Relaxed structures from a DFT study of these cases:
- BCl3 adsorbed on dried amorphous SiO2, with strained, exposed Si and 1.4 free OH per nm²
- the reaction BCl3 → BCl2* + Cl* (opening one of the surface's Si-O bonds) on dried amorphous SiO2, with strained, exposed Si and 1.4 free OH per nm²
- the reaction BCl3 → BCl2* + Cl* on dried amorphous SiO2, with strained, exposed Si and 1.4 free OH per nm²

They can include metastable forms and reference structures, such as a clean host or a free molecule. Learned potentials proposed many of the starting structures, and made any amorphous part.

A slab (BCl3H8O58Si29), relaxed in r2SCAN+rVV10 with the first 34 atoms held:
99
Lattice="12.0481 0 0 -0.1842 12.0409 0 0 0 27.5" pbc="T T F"
H 6.495 8.504 6
H 1.397 2.37 6.221
H 5.891 4.253 6.189
H 11.44 11.547 6.236
O 0.269 11.59 6.618
O 0.771 2.226 6.933
O 8.161 3.645 7.092
H 10.634 4.226 7.212
Si 6.606 3.958 7.436
Si 6.571 8.685 7.449
Si 0.771 0.764 7.654
O 7.192 10.182 7.744
H 2.94 4.14 7.884
Si 9.444 3.98 8.027
O 5.941 2.668 8.148
O 7.549 7.546 8.092
O 5.076 8.57 8.086
O 2.237 0.405 8.21
O 6.488 5.182 8.481
O 9.145 0.083 8.704
O 11.695 0.874 8.784
O 9.067 5.368 8.81
O 3.884 10.753 8.875
O 9.703 2.679 8.951
Si 7.654 6.183 8.968
Si 7.948 10.878 9
Si 3.326 0.06 9.346
Si 10.2 1.178 9.301
Si 4.285 9.267 9.312
O 8.806 9.659 9.647
O 2.968 8.441 9.835
O 6.863 11.426 10.101
O 5.329 9.28 10.562
O 2.308 11.819 10.685
Si 2.975 4.294 9.357
O 3.06 5.887 9.523
Si 5.34 2.507 9.635
O 4.485 1.143 9.652
O 4.334 3.7 10.004
O 1.745 3.641 10.212
O 6.594 2.65 10.648
O 7.394 6.402 10.553
Si 2.865 7.042 10.607
O 10.462 1.074 10.869
O 1.411 6.803 11.29
Si 9.119 9.533 11.273
O 9.174 3.244 11.552
O 4.105 7.121 11.659
O 10.535 10.168 11.719
Si 7.071 11.622 11.682
Si 7.734 2.519 11.76
Si 1.373 3.32 11.771
O 9.023 8 11.782
O 8.111 0.941 11.861
Si 10.461 2.29 11.927
O 11.812 3.155 11.885
Si 7.738 7.026 12
Si 5.048 8.421 11.96
O 7.965 10.343 12.083
Si 2.038 0.292 12.166
O 2.096 1.932 12.23
O 6.465 7.885 12.521
O 0.322 11.905 12.504
O 5.796 11.916 12.646
O 1.787 4.627 12.684
Si 1.22 6.167 12.774
O 4.305 9.392 13.004
Si 11.343 10.753 13.009
O 8.08 5.91 13.139
O 7.223 2.981 13.196
O 10.216 1.574 13.334
O 2.837 11.641 13.254
O 11.756 6.111 13.377
O 0.213 9.534 13.555
O 1.948 7.306 13.703
Si 3.616 10.436 14.029
O 10.257 11.31 14.143
Si 9.335 0.506 14.229
Si 6.263 0.068 14.281
O 7.697 11.697 14.32
Si 1.212 8.588 14.422
Cl 4.95 5.564 14.625
Si 8.341 5.622 14.71
Si 7.537 2.627 14.751
O 2.46 9.58 14.867
O 4.855 11.174 14.868
O 6.259 1.568 14.982
Si 11.43 6.364 14.97
O 9.8 6.211 15.105
O 8.819 1.73 15.241
O 7.91 4.157 15.263
O 0.113 7.793 15.393
O 7.302 6.624 15.612
H 7.509 7.567 15.691
O -0.037 5.185 15.91
B 5.758 6.4 16.032
H 0.826 5.297 16.313
Cl 5.199 8.132 16.28
Cl 5.753 5.415 17.547

A slab (BCl3H8O58Si29), relaxed in r2SCAN+rVV10 with the first 34 atoms held:
99
Lattice="12.0481 0 0 -0.1842 12.0409 0 0 0 27.5" pbc="T T F"
H 6.495 8.504 6
H 1.397 2.37 6.221
H 5.891 4.253 6.189
H 11.44 11.547 6.236
O 0.269 11.59 6.618
O 0.771 2.226 6.933
O 8.161 3.645 7.092
H 10.634 4.226 7.212
Si 6.606 3.958 7.436
Si 6.571 8.685 7.449
Si 0.771 0.764 7.654
O 7.192 10.182 7.744
H 2.94 4.14 7.884
Si 9.444 3.98 8.027
O 5.941 2.668 8.148
O 7.549 7.546 8.092
O 5.076 8.57 8.086
O 2.237 0.405 8.21
O 6.488 5.182 8.481
O 9.145 0.083 8.704
O 11.695 0.874 8.784
O 9.067 5.368 8.81
O 3.884 10.753 8.875
O 9.703 2.679 8.951
Si 7.654 6.183 8.968
Si 7.948 10.878 9
Si 3.326 0.06 9.346
Si 10.2 1.178 9.301
Si 4.285 9.267 9.312
O 8.806 9.659 9.647
O 2.968 8.441 9.835
O 6.863 11.426 10.101
O 5.329 9.28 10.562
O 2.308 11.819 10.685
Si 2.939 4.304 9.369
O 4.468 1.155 9.647
Si 5.318 2.52 9.626
O 2.947 5.891 9.596
O 4.316 3.721 9.99
O 1.72 3.636 10.227
O 7.33 6.424 10.531
O 6.561 2.636 10.646
Si 2.83 7.072 10.664
O 10.476 1.105 10.877
Si 9.125 9.48 11.294
O 1.416 6.952 11.444
O 9.118 3.257 11.528
Si 7.707 2.493 11.745
O 4.094 7.122 11.689
Si 7.095 11.599 11.673
O 8.124 0.924 11.836
Si 1.312 3.366 11.788
O 8.971 7.94 11.79
O 10.547 10.055 11.839
Si 10.42 2.337 11.923
O 11.75 3.231 11.879
Si 5.04 8.432 11.937
Si 7.653 7 12.003
O 7.983 10.325 12.08
Si 2.033 0.303 12.165
O 1.983 1.943 12.238
O 6.435 7.925 12.533
O 0.386 11.755 12.565
O 5.811 11.873 12.625
O 1.717 4.686 12.699
Si 1.092 6.214 12.859
O 4.274 9.441 12.904
O 7.78 5.801 13.082
Si 11.329 10.699 13.131
O 7.173 2.898 13.185
O 11.558 6.038 13.18
O 2.948 11.784 13.222
O 10.188 1.655 13.35
O 0.096 9.507 13.897
Si 3.692 10.526 13.93
O 1.644 7.288 13.981
Si 9.32 0.578 14.237
O 10.257 11.404 14.175
O 7.72 11.716 14.3
Si 6.102 12.037 14.253
Si 8.003 5.34 14.63
O 9.577 4.931 14.662
Si 10.908 5.837 14.652
Si 1.302 8.736 14.665
Si 7.336 2.546 14.762
O 2.591 9.704 14.778
O 4.936 11.074 14.853
O 6.126 1.458 14.97
O 8.711 1.785 15.235
O 10.416 7.324 15.164
O 7.232 4.062 15.333
O 7.599 6.627 15.534
O 0.03 5.183 15.551
B 9.911 7.727 16.336
H 7.257 6.448 16.413
H 11.937 5.098 16.497
Cl 9.247 9.328 16.544
Cl 0.853 8.425 16.63
Cl 9.951 6.651 17.765

A slab (BCl3H8O58Si29), relaxed in r2SCAN+rVV10 with the first 34 atoms held:
99
Lattice="12.0481 0 0 -0.1842 12.0409 0 0 0 27.5" pbc="T T F"
H 6.495 8.504 6
H 1.397 2.37 6.221
H 5.891 4.253 6.189
H 11.44 11.547 6.236
O 0.269 11.59 6.618
O 0.771 2.226 6.933
O 8.161 3.645 7.092
H 10.634 4.226 7.212
Si 6.606 3.958 7.436
Si 6.571 8.685 7.449
Si 0.771 0.764 7.654
O 7.192 10.182 7.744
H 2.94 4.14 7.884
Si 9.444 3.98 8.027
O 5.941 2.668 8.148
O 7.549 7.546 8.092
O 5.076 8.57 8.086
O 2.237 0.405 8.21
O 6.488 5.182 8.481
O 9.145 0.083 8.704
O 11.695 0.874 8.784
O 9.067 5.368 8.81
O 3.884 10.753 8.875
O 9.703 2.679 8.951
Si 7.654 6.183 8.968
Si 7.948 10.878 9
Si 3.326 0.06 9.346
Si 10.2 1.178 9.301
Si 4.285 9.267 9.312
O 8.806 9.659 9.647
O 2.968 8.441 9.835
O 6.863 11.426 10.101
O 5.329 9.28 10.562
O 2.308 11.819 10.685
Si 2.973 4.296 9.354
O 3.067 5.887 9.529
Si 5.338 2.508 9.635
O 4.485 1.142 9.652
O 4.326 3.696 10.006
O 1.734 3.647 10.198
O 7.399 6.4 10.555
Si 2.859 7.045 10.608
O 6.584 2.659 10.655
O 10.472 1.078 10.869
O 1.4 6.812 11.276
Si 9.106 9.528 11.28
O 9.172 3.251 11.528
O 4.09 7.128 11.674
O 10.521 10.17 11.732
Si 7.072 11.629 11.68
O 8.122 0.941 11.828
Si 7.74 2.518 11.75
Si 1.363 3.329 11.757
O 9.013 7.998 11.788
Si 10.453 2.301 11.917
O 11.806 3.163 11.884
Si 7.741 7.005 12.019
Si 5.051 8.423 11.956
O 7.949 10.34 12.085
Si 2.029 0.3 12.158
O 2.091 1.939 12.212
O 6.448 7.856 12.522
O 0.313 11.92 12.497
O 5.797 11.946 12.643
O 1.767 4.637 12.666
Si 1.2 6.179 12.76
O 4.322 9.4 13.01
Si 11.34 10.763 13.01
O 7.249 2.954 13.2
O 8.073 5.89 13.151
O 10.199 1.604 13.334
O 11.738 6.136 13.35
O 2.825 11.649 13.255
O 0.233 9.561 13.555
O 1.948 7.311 13.687
Si 3.616 10.449 14.021
O 10.269 11.337 14.148
Si 9.342 0.523 14.237
Cl 4.594 4.848 14.244
Si 6.265 0.094 14.277
O 7.699 11.733 14.304
Si 1.209 8.587 14.417
Si 7.565 2.645 14.763
Si 8.281 5.701 14.772
O 2.48 9.567 14.866
O 4.856 11.191 14.861
O 6.266 1.59 15
Si 11.42 6.365 14.953
O 9.817 6.143 15.121
O 8.84 1.736 15.271
O 7.875 4.168 15.279
Cl 2.854 2.687 15.445
O 0.102 7.797 15.371
B 4.088 3.894 15.616
O 7.361 6.734 15.606
H 6.434 6.507 15.706
O 0.147 5.27 15.867
H 11.787 4.409 15.973
Cl 4.835 4.178 17.164

A slab (BCl3H8O58Si29), relaxed in r2SCAN+rVV10 with the first 34 atoms held:
99
Lattice="12.0481 0 0 -0.1842 12.0409 0 0 0 27.5" pbc="T T F"
H 6.495 8.504 6
H 1.397 2.37 6.221
H 5.891 4.253 6.189
H 11.44 11.547 6.236
O 0.269 11.59 6.618
O 0.771 2.226 6.933
O 8.161 3.645 7.092
H 10.634 4.226 7.212
Si 6.606 3.958 7.436
Si 6.571 8.685 7.449
Si 0.771 0.764 7.654
O 7.192 10.182 7.744
H 2.94 4.14 7.884
Si 9.444 3.98 8.027
O 5.941 2.668 8.148
O 7.549 7.546 8.092
O 5.076 8.57 8.086
O 2.237 0.405 8.21
O 6.488 5.182 8.481
O 9.145 0.083 8.704
O 11.695 0.874 8.784
O 9.067 5.368 8.81
O 3.884 10.753 8.875
O 9.703 2.679 8.951
Si 7.654 6.183 8.968
Si 7.948 10.878 9
Si 3.326 0.06 9.346
Si 10.2 1.178 9.301
Si 4.285 9.267 9.312
O 8.806 9.659 9.647
O 2.968 8.441 9.835
O 6.863 11.426 10.101
O 5.329 9.28 10.562
O 2.308 11.819 10.685
Si 2.938 4.306 9.37
O 4.469 1.155 9.647
Si 5.318 2.521 9.627
O 2.95 5.893 9.602
O 4.315 3.72 9.99
O 1.718 3.644 10.23
O 7.316 6.432 10.525
O 6.561 2.642 10.646
Si 2.829 7.075 10.669
O 10.483 1.109 10.876
Si 9.121 9.484 11.296
O 9.119 3.261 11.524
O 1.417 6.956 11.452
Si 7.709 2.493 11.743
O 4.096 7.129 11.694
Si 7.095 11.606 11.673
O 8.132 0.925 11.818
Si 1.31 3.373 11.791
O 8.966 7.941 11.79
O 10.54 10.06 11.846
Si 10.421 2.341 11.922
O 11.749 3.238 11.881
Si 5.042 8.437 11.94
Si 7.652 6.994 11.995
O 7.973 10.322 12.081
Si 2.032 0.309 12.163
O 1.983 1.949 12.236
O 6.436 7.921 12.551
O 0.384 11.762 12.563
O 5.813 11.892 12.624
O 1.712 4.693 12.705
Si 1.091 6.222 12.87
O 4.291 9.45 12.912
O 7.769 5.789 13.065
Si 11.329 10.706 13.134
O 7.178 2.886 13.185
O 11.557 6.054 13.201
O 2.951 11.791 13.218
O 10.185 1.659 13.348
O 0.101 9.514 13.893
Si 3.697 10.538 13.93
O 1.649 7.298 13.988
Si 9.324 0.587 14.246
O 10.26 11.411 14.181
Si 6.288 0.016 14.254
O 7.722 11.727 14.293
Si 7.995 5.364 14.633
O 9.57 4.965 14.682
Si 10.906 5.861 14.676
Si 1.306 8.747 14.669
Si 7.344 2.56 14.768
O 2.598 9.713 14.775
O 4.943 11.087 14.851
O 6.132 1.472 14.98
O 8.718 1.792 15.243
O 10.409 7.348 15.187
H 7.273 7.427 15.158
O 7.241 4.078 15.322
O 0.027 5.207 15.575
O 7.583 6.618 15.572
B 9.913 7.738 16.371
H 11.947 5.161 16.526
Cl 9.167 9.318 16.532
Cl 0.852 8.455 16.632
Cl 10.024 6.706 17.808

A slab (BCl3H8O58Si29), relaxed in r2SCAN+rVV10 with the first 34 atoms held:
99
Lattice="12.0481 0 0 -0.1842 12.0409 0 0 0 27.5" pbc="T T F"
H 6.495 8.504 6
H 1.397 2.37 6.221
H 5.891 4.253 6.189
H 11.44 11.547 6.236
O 0.269 11.59 6.618
O 0.771 2.226 6.933
O 8.161 3.645 7.092
H 10.634 4.226 7.212
Si 6.606 3.958 7.436
Si 6.571 8.685 7.449
Si 0.771 0.764 7.654
O 7.192 10.182 7.744
H 2.94 4.14 7.884
Si 9.444 3.98 8.027
O 5.941 2.668 8.148
O 7.549 7.546 8.092
O 5.076 8.57 8.086
O 2.237 0.405 8.21
O 6.488 5.182 8.481
O 9.145 0.083 8.704
O 11.695 0.874 8.784
O 9.067 5.368 8.81
O 3.884 10.753 8.875
O 9.703 2.679 8.951
Si 7.654 6.183 8.968
Si 7.948 10.878 9
Si 3.326 0.06 9.346
Si 10.2 1.178 9.301
Si 4.285 9.267 9.312
O 8.806 9.659 9.647
O 2.968 8.441 9.835
O 6.863 11.426 10.101
O 5.329 9.28 10.562
O 2.308 11.819 10.685
Si 2.977 4.295 9.356
O 3.061 5.888 9.523
Si 5.34 2.507 9.635
O 4.484 1.143 9.652
O 4.337 3.701 10.004
O 1.747 3.64 10.209
O 6.596 2.645 10.646
O 7.395 6.403 10.553
Si 2.864 7.042 10.608
O 10.462 1.075 10.869
O 1.413 6.795 11.293
Si 9.12 9.534 11.273
O 9.175 3.244 11.551
O 4.105 7.121 11.66
O 10.537 10.168 11.716
Si 7.071 11.623 11.682
Si 7.735 2.519 11.759
Si 1.377 3.321 11.77
O 9.023 8.001 11.782
O 8.114 0.94 11.867
Si 10.463 2.293 11.925
O 11.815 3.156 11.886
Si 7.736 7.029 11.999
Si 5.046 8.423 11.96
O 7.968 10.345 12.082
Si 2.038 0.292 12.166
O 2.098 1.932 12.229
O 6.464 7.889 12.52
O 0.32 11.911 12.501
O 5.795 11.918 12.644
O 1.792 4.623 12.685
Si 1.225 6.164 12.781
O 4.303 9.394 13.003
Si 11.345 10.755 13.006
O 8.079 5.912 13.138
O 7.221 2.983 13.194
O 10.221 1.585 13.338
O 2.834 11.64 13.255
O 11.76 6.097 13.382
O 0.217 9.543 13.556
O 1.945 7.314 13.699
Si 3.612 10.435 14.031
O 10.255 11.316 14.135
Si 9.331 0.508 14.221
Si 6.26 0.068 14.28
O 7.695 11.701 14.319
Si 1.209 8.588 14.425
Cl 4.973 5.547 14.631
Si 7.532 2.628 14.748
Si 8.333 5.628 14.709
O 2.457 9.582 14.87
O 4.853 11.175 14.866
O 6.258 1.569 14.981
Si 11.434 6.366 14.973
O 9.798 6.2 15.111
O 8.819 1.733 15.238
O 7.919 4.156 15.26
O 0.094 7.8 15.381
O 7.303 6.625 15.617
H 7.556 7.541 15.8
O 0.082 5.277 15.94
H 11.736 4.409 16.04
B 5.756 6.395 16.042
Cl 5.187 8.12 16.287
Cl 5.769 5.414 17.559

A slab (BCl3H8O58Si29), relaxed in r2SCAN+rVV10 with the first 34 atoms held:
99
Lattice="12.0481 0 0 -0.1842 12.0409 0 0 0 27.5" pbc="T T F"
H 6.495 8.504 6
H 1.397 2.37 6.221
H 5.891 4.253 6.189
H 11.44 11.547 6.236
O 0.269 11.59 6.618
O 0.771 2.226 6.933
O 8.161 3.645 7.092
H 10.634 4.226 7.212
Si 6.606 3.958 7.436
Si 6.571 8.685 7.449
Si 0.771 0.764 7.654
O 7.192 10.182 7.744
H 2.94 4.14 7.884
Si 9.444 3.98 8.027
O 5.941 2.668 8.148
O 7.549 7.546 8.092
O 5.076 8.57 8.086
O 2.237 0.405 8.21
O 6.488 5.182 8.481
O 9.145 0.083 8.704
O 11.695 0.874 8.784
O 9.067 5.368 8.81
O 3.884 10.753 8.875
O 9.703 2.679 8.951
Si 7.654 6.183 8.968
Si 7.948 10.878 9
Si 3.326 0.06 9.346
Si 10.2 1.178 9.301
Si 4.285 9.267 9.312
O 8.806 9.659 9.647
O 2.968 8.441 9.835
O 6.863 11.426 10.101
O 5.329 9.28 10.562
O 2.308 11.819 10.685
Si 2.976 4.295 9.355
O 3.065 5.887 9.526
Si 5.339 2.507 9.635
O 4.484 1.142 9.652
O 4.332 3.698 10.005
O 1.741 3.641 10.203
O 6.591 2.646 10.648
O 7.392 6.405 10.552
Si 2.861 7.042 10.608
O 10.462 1.076 10.869
O 1.406 6.805 11.282
Si 9.112 9.528 11.276
O 9.169 3.246 11.542
O 4.098 7.122 11.668
O 10.527 10.168 11.724
Si 7.071 11.624 11.681
Si 7.733 2.519 11.759
Si 1.371 3.325 11.764
O 9.014 7.998 11.786
O 8.114 0.94 11.859
Si 10.456 2.298 11.921
O 11.812 3.154 11.882
Si 7.738 7.009 12.013
Si 5.048 8.422 11.955
O 7.957 10.34 12.084
Si 2.031 0.297 12.16
O 2.104 1.937 12.222
O 6.455 7.874 12.526
O 0.313 11.919 12.489
O 5.793 11.924 12.644
O 1.782 4.632 12.672
Si 1.205 6.17 12.767
O 4.305 9.393 13.005
Si 11.341 10.763 13.005
O 8.068 5.897 13.145
O 7.216 2.971 13.194
O 10.208 1.594 13.334
O 11.738 6.115 13.347
O 2.824 11.651 13.265
O 0.233 9.564 13.552
O 1.939 7.308 13.695
Si 3.606 10.437 14.025
O 10.258 11.329 14.137
Si 9.33 0.518 14.226
Si 6.263 0.074 14.278
O 7.696 11.706 14.318
Si 1.197 8.583 14.421
Si 7.534 2.646 14.756
Si 8.259 5.687 14.765
Si 11.409 6.356 14.948
O 2.469 9.562 14.87
O 4.863 11.159 14.861
O 6.257 1.569 14.987
O 9.8 6.144 15.104
O 8.819 1.74 15.244
Cl 0.658 1.994 15.327
O 7.848 4.167 15.278
O 0.072 7.8 15.361
Cl 3.27 3.491 15.541
H 7.287 7.569 15.487
O 7.233 6.619 15.597
H 11.931 4.36 15.826
B 2.311 2.104 15.918
O 0.136 5.286 15.882
Cl 2.944 0.801 16.874

A slab (H8O58Si29), relaxed in r2SCAN+rVV10 with the first 34 atoms held:
95
Lattice="12.0481 0 0 -0.1842 12.0409 0 0 0 27.5" pbc="T T F"
H 6.495 8.504 6
H 1.397 2.37 6.221
H 5.891 4.253 6.189
H 11.44 11.547 6.235
O 0.269 11.591 6.618
O 0.771 2.226 6.933
O 8.161 3.645 7.092
H 10.633 4.226 7.212
Si 6.606 3.958 7.436
Si 6.571 8.685 7.449
Si 0.771 0.764 7.654
O 7.192 10.182 7.743
H 2.94 4.14 7.884
Si 9.444 3.98 8.027
O 5.941 2.668 8.148
O 7.549 7.546 8.092
O 5.076 8.57 8.086
O 2.237 0.405 8.21
O 6.488 5.182 8.481
O 9.145 0.083 8.704
O 11.695 0.874 8.784
O 9.067 5.368 8.81
O 3.884 10.753 8.875
O 9.703 2.679 8.951
Si 7.654 6.183 8.968
Si 7.948 10.878 9
Si 3.326 0.06 9.347
Si 10.2 1.178 9.301
Si 4.285 9.267 9.312
O 8.806 9.659 9.647
O 2.968 8.441 9.835
O 6.863 11.426 10.101
O 5.329 9.28 10.562
O 2.308 11.819 10.685
Si 2.982 4.294 9.355
O 3.071 5.887 9.523
Si 5.342 2.504 9.634
O 4.483 1.142 9.651
O 4.34 3.699 10.006
O 1.75 3.639 10.206
O 6.598 2.634 10.643
O 7.39 6.404 10.551
Si 2.863 7.041 10.606
O 10.46 1.074 10.87
O 1.408 6.795 11.279
Si 9.112 9.526 11.276
O 9.171 3.242 11.543
O 4.099 7.122 11.666
O 10.529 10.163 11.723
Si 7.07 11.621 11.683
Si 7.735 2.516 11.759
Si 1.373 3.322 11.765
O 9.015 7.995 11.783
O 8.115 0.936 11.874
Si 10.46 2.296 11.921
O 11.813 3.157 11.874
Si 7.738 7.008 12.011
Si 5.05 8.42 11.955
O 7.958 10.338 12.085
Si 2.03 0.292 12.162
O 2.094 1.932 12.23
O 6.457 7.874 12.525
O 0.313 11.911 12.496
O 5.791 11.919 12.643
O 1.785 4.626 12.678
Si 1.208 6.165 12.766
O 4.313 9.387 13.012
Si 11.337 10.758 13.007
O 8.068 5.895 13.141
O 7.212 2.982 13.188
O 10.222 1.594 13.337
O 2.824 11.636 13.255
O 11.742 6.11 13.351
O 0.221 9.555 13.563
O 1.941 7.307 13.688
Si 3.607 10.433 14.025
O 10.249 11.326 14.133
Si 9.325 0.521 14.218
Si 6.257 0.077 14.278
O 7.69 11.708 14.322
Si 1.198 8.576 14.42
Si 7.525 2.651 14.749
Si 8.25 5.69 14.761
Si 11.403 6.348 14.949
O 2.468 9.558 14.869
O 4.854 11.167 14.865
O 6.249 1.576 14.979
O 9.792 6.143 15.103
O 8.812 1.747 15.232
O 7.84 4.171 15.278
O 0.085 7.781 15.365
H 7.265 7.576 15.459
O 7.227 6.627 15.59
O 0.1 5.253 15.884
H 11.716 4.407 16.012

A slab (BCl3H8O58Si29), relaxed in r2SCAN+rVV10 with the first 34 atoms held:
99
Lattice="12.0481 0 0 -0.1842 12.0409 0 0 0 27.5" pbc="T T F"
H 6.495 8.504 6
H 1.397 2.37 6.221
H 5.891 4.253 6.189
H 11.44 11.547 6.236
O 0.269 11.59 6.618
O 0.771 2.226 6.933
O 8.161 3.645 7.092
H 10.634 4.226 7.212
Si 6.606 3.958 7.436
Si 6.571 8.685 7.449
Si 0.771 0.764 7.654
O 7.192 10.182 7.744
H 2.94 4.14 7.884
Si 9.444 3.98 8.027
O 5.941 2.668 8.148
O 7.549 7.546 8.092
O 5.076 8.57 8.086
O 2.237 0.405 8.21
O 6.488 5.182 8.481
O 9.145 0.083 8.704
O 11.695 0.874 8.784
O 9.067 5.368 8.81
O 3.884 10.753 8.875
O 9.703 2.679 8.951
Si 7.654 6.183 8.968
Si 7.948 10.878 9
Si 3.326 0.06 9.346
Si 10.2 1.178 9.301
Si 4.285 9.267 9.312
O 8.806 9.659 9.647
O 2.968 8.441 9.835
O 6.863 11.426 10.101
O 5.329 9.28 10.562
O 2.308 11.819 10.685
Si 2.974 4.294 9.356
O 3.059 5.887 9.523
Si 5.34 2.508 9.636
O 4.484 1.143 9.652
O 4.333 3.7 10.004
O 1.744 3.642 10.212
O 6.592 2.654 10.649
O 7.395 6.402 10.553
Si 2.864 7.042 10.607
O 10.465 1.075 10.869
O 1.411 6.804 11.29
Si 9.118 9.533 11.274
O 9.174 3.245 11.549
O 4.104 7.121 11.66
O 10.534 10.169 11.72
Si 7.071 11.623 11.681
Si 7.735 2.519 11.759
Si 1.372 3.321 11.772
O 9.022 8 11.783
O 8.112 0.942 11.854
Si 10.46 2.292 11.926
O 11.812 3.155 11.887
Si 7.737 7.026 12.001
Si 5.047 8.422 11.96
O 7.964 10.343 12.083
Si 2.038 0.292 12.166
O 2.096 1.932 12.23
O 6.463 7.884 12.522
O 0.322 11.906 12.504
O 5.797 11.919 12.646
O 1.787 4.628 12.684
Si 1.22 6.168 12.774
O 4.304 9.394 13.002
Si 11.343 10.754 13.009
O 8.08 5.91 13.141
O 7.229 2.978 13.198
O 10.212 1.576 13.333
O 2.837 11.642 13.254
O 11.757 6.113 13.378
O 0.214 9.535 13.555
O 1.949 7.307 13.703
Si 3.617 10.438 14.028
O 10.26 11.312 14.144
Si 9.337 0.506 14.232
Si 6.264 0.07 14.281
O 7.699 11.7 14.317
Si 1.213 8.59 14.422
Cl 4.959 5.564 14.658
Si 8.344 5.622 14.711
Si 7.541 2.625 14.753
O 2.462 9.581 14.867
O 4.856 11.176 14.867
O 6.262 1.568 14.985
Si 11.433 6.366 14.971
O 9.802 6.212 15.107
O 8.823 1.728 15.247
O 7.914 4.157 15.264
O 0.114 7.795 15.394
O 7.311 6.629 15.615
H 7.569 7.547 15.779
O -0.032 5.188 15.91
B 5.773 6.418 16.051
H 0.827 5.305 16.319
Cl 5.214 8.15 16.285
Cl 5.778 5.451 17.579

A slab (H8O58Si29), relaxed in r2SCAN+rVV10 with the first 34 atoms held:
95
Lattice="12.0481 0 0 -0.1842 12.0409 0 0 0 27.5" pbc="T T F"
H 6.495 8.504 6
H 1.397 2.37 6.221
H 5.891 4.253 6.189
H 11.44 11.547 6.236
O 0.269 11.59 6.618
O 0.771 2.226 6.933
O 8.161 3.645 7.092
H 10.634 4.226 7.212
Si 6.606 3.958 7.436
Si 6.571 8.685 7.449
Si 0.771 0.764 7.654
O 7.192 10.182 7.744
H 2.94 4.14 7.884
Si 9.444 3.98 8.027
O 5.941 2.668 8.148
O 7.549 7.546 8.092
O 5.076 8.57 8.086
O 2.237 0.405 8.21
O 6.488 5.182 8.481
O 9.145 0.083 8.704
O 11.695 0.874 8.784
O 9.067 5.368 8.81
O 3.884 10.753 8.875
O 9.703 2.679 8.951
Si 7.654 6.183 8.968
Si 7.948 10.878 9
Si 3.326 0.06 9.346
Si 10.2 1.178 9.301
Si 4.285 9.267 9.312
O 8.806 9.659 9.647
O 2.968 8.441 9.835
O 6.863 11.426 10.101
O 5.329 9.28 10.562
O 2.308 11.819 10.685
Si 2.979 4.293 9.356
O 3.065 5.885 9.525
Si 5.342 2.505 9.635
O 4.484 1.142 9.652
O 4.337 3.699 10.005
O 1.748 3.639 10.208
O 6.596 2.64 10.644
O 7.394 6.402 10.552
Si 2.863 7.042 10.605
O 10.463 1.075 10.869
O 1.407 6.805 11.281
Si 9.111 9.525 11.276
O 9.171 3.242 11.546
O 4.098 7.122 11.666
O 10.527 10.163 11.725
Si 7.07 11.621 11.682
Si 7.735 2.516 11.759
Si 1.37 3.32 11.767
O 9.016 7.994 11.784
O 8.114 0.936 11.866
Si 10.459 2.294 11.924
O 11.811 3.157 11.876
Si 7.741 7.005 12.014
Si 5.053 8.419 11.954
O 7.956 10.337 12.084
Si 2.03 0.292 12.163
O 2.093 1.931 12.231
O 6.458 7.871 12.523
O 0.316 11.905 12.499
O 5.792 11.919 12.644
O 1.784 4.628 12.678
Si 1.206 6.166 12.762
O 4.314 9.385 13.011
Si 11.336 10.755 13.01
O 8.069 5.894 13.146
O 7.212 2.975 13.189
O 10.22 1.582 13.333
O 2.827 11.636 13.254
O 11.743 6.12 13.352
O 0.219 9.546 13.56
O 1.947 7.297 13.697
Si 3.612 10.435 14.022
O 10.253 11.319 14.142
Si 9.331 0.518 14.225
Si 6.262 0.077 14.278
O 7.694 11.704 14.321
Si 1.203 8.578 14.417
Si 7.533 2.648 14.75
Si 8.261 5.688 14.767
Si 11.405 6.346 14.95
O 2.472 9.557 14.867
O 4.856 11.167 14.866
O 6.253 1.574 14.983
O 9.799 6.162 15.1
O 8.814 1.742 15.235
O 7.84 4.17 15.275
O 0.104 7.779 15.38
O 7.242 6.627 15.601
H 7.376 7.576 15.571
O 0.003 5.175 15.866
H 0.847 5.348 16.285
